Relaxed structures from a DFT study of BH2Cl adsorbed on Ru(0001)

They can include metastable forms and reference structures, such as a clean host or a free molecule. Learned potentials proposed many of the starting structures, and made any amorphous part.

A slab (BClH2Ru64), relaxed in rev-vdW-DF2 with the first 32 atoms held:
68
Lattice="10.8425 0 0 -5.4212 9.3898 0 0 0 22.5" pbc="T T F"
Ru 0 1.565 6
Ru 2.711 1.565 6
Ru 5.421 1.565 6
Ru 8.132 1.565 6
Ru -1.355 3.912 6
Ru 1.355 3.912 6
Ru 4.066 3.912 6
Ru 6.777 3.912 6
Ru -2.711 6.26 6
Ru 0 6.26 6
Ru 2.711 6.26 6
Ru 5.421 6.26 6
Ru -4.066 8.607 6
Ru -1.355 8.607 6
Ru 1.355 8.607 6
Ru 4.066 8.607 6
Ru 1.355 0.783 8.138
Ru 4.066 0.783 8.138
Ru 6.777 0.783 8.138
Ru 9.487 0.783 8.138
Ru 0 3.13 8.138
Ru 2.711 3.13 8.138
Ru 5.421 3.13 8.138
Ru 8.132 3.13 8.138
Ru -1.355 5.477 8.138
Ru 1.355 5.477 8.138
Ru 4.066 5.477 8.138
Ru 6.777 5.477 8.138
Ru -2.711 7.825 8.138
Ru 0 7.825 8.138
Ru 2.711 7.825 8.138
Ru 5.421 7.825 8.138
Ru 2.718 6.256 10.245
Ru 0.005 1.562 10.276
Ru 2.72 1.563 10.275
Ru 5.433 1.563 10.277
Ru 8.14 1.559 10.264
Ru -1.346 3.908 10.263
Ru 1.362 3.907 10.271
Ru 4.069 3.911 10.28
Ru 6.783 3.909 10.264
Ru -2.703 6.251 10.277
Ru 0.004 6.257 10.263
Ru 5.423 6.258 10.28
Ru -4.059 8.601 10.275
Ru -1.35 8.604 10.275
Ru 1.36 8.605 10.263
Ru 4.074 8.604 10.271
Ru 1.356 0.782 12.331
Ru 4.076 0.786 12.329
Ru 6.778 0.785 12.328
Ru 9.499 0.793 12.331
Ru -0.004 3.114 12.33
Ru 2.71 3.08 12.329
Ru 5.434 3.103 12.324
Ru 8.135 3.128 12.33
Ru -1.356 5.475 12.327
Ru 6.806 5.479 12.324
Ru -2.708 7.814 12.329
Ru -0.034 7.845 12.321
Ru 5.464 7.85 12.329
Ru 1.311 5.444 12.382
Ru 4.129 5.441 12.408
Ru 2.717 7.88 12.382
B 2.644 6.298 13.853
H 1.491 5.685 14.152
H 2.599 7.603 14.152
Cl 3.982 5.524 14.904

A slab (BClH2Ru64), relaxed in rev-vdW-DF2 with the first 32 atoms held:
68
Lattice="10.8425 0 0 -5.4212 9.3898 0 0 0 22.5" pbc="T T F"
Ru 0 1.565 6
Ru 2.711 1.565 6
Ru 5.421 1.565 6
Ru 8.132 1.565 6
Ru -1.355 3.912 6
Ru 1.355 3.912 6
Ru 4.066 3.912 6
Ru 6.777 3.912 6
Ru -2.711 6.26 6
Ru 0 6.26 6
Ru 2.711 6.26 6
Ru 5.421 6.26 6
Ru -4.066 8.607 6
Ru -1.355 8.607 6
Ru 1.355 8.607 6
Ru 4.066 8.607 6
Ru 1.355 0.783 8.138
Ru 4.066 0.783 8.138
Ru 6.777 0.783 8.138
Ru 9.487 0.783 8.138
Ru 0 3.13 8.138
Ru 2.711 3.13 8.138
Ru 5.421 3.13 8.138
Ru 8.132 3.13 8.138
Ru -1.355 5.477 8.138
Ru 1.355 5.477 8.138
Ru 4.066 5.477 8.138
Ru 6.777 5.477 8.138
Ru -2.711 7.825 8.138
Ru 0 7.825 8.138
Ru 2.711 7.825 8.138
Ru 5.421 7.825 8.138
Ru 0.001 1.565 10.28
Ru 2.723 1.565 10.28
Ru 5.431 1.556 10.27
Ru 8.138 1.556 10.268
Ru -1.342 3.916 10.266
Ru 1.362 3.9 10.257
Ru 4.068 3.917 10.266
Ru 6.784 3.908 10.266
Ru -2.696 6.256 10.27
Ru 0.008 6.256 10.274
Ru 2.718 6.255 10.272
Ru 5.421 6.256 10.269
Ru -4.059 8.599 10.277
Ru -1.36 8.607 10.258
Ru 1.362 8.614 10.262
Ru 4.084 8.607 10.258
Ru 1.36 0.78 12.332
Ru 4.064 0.786 12.325
Ru 6.782 0.835 12.329
Ru 9.493 0.789 12.326
Ru -0.01 3.109 12.325
Ru 2.724 3.111 12.323
Ru 5.418 3.131 12.327
Ru 8.139 3.132 12.327
Ru -1.391 5.458 12.329
Ru 4.109 5.46 12.328
Ru 6.779 5.475 12.328
Ru -2.724 7.82 12.328
Ru 5.44 7.82 12.327
Ru 1.359 5.445 12.409
Ru -0.017 7.849 12.387
Ru 2.736 7.849 12.388
B 1.359 7.127 13.919
H 0.254 7.806 14.185
H 2.462 7.809 14.185
Cl 1.362 5.557 14.915
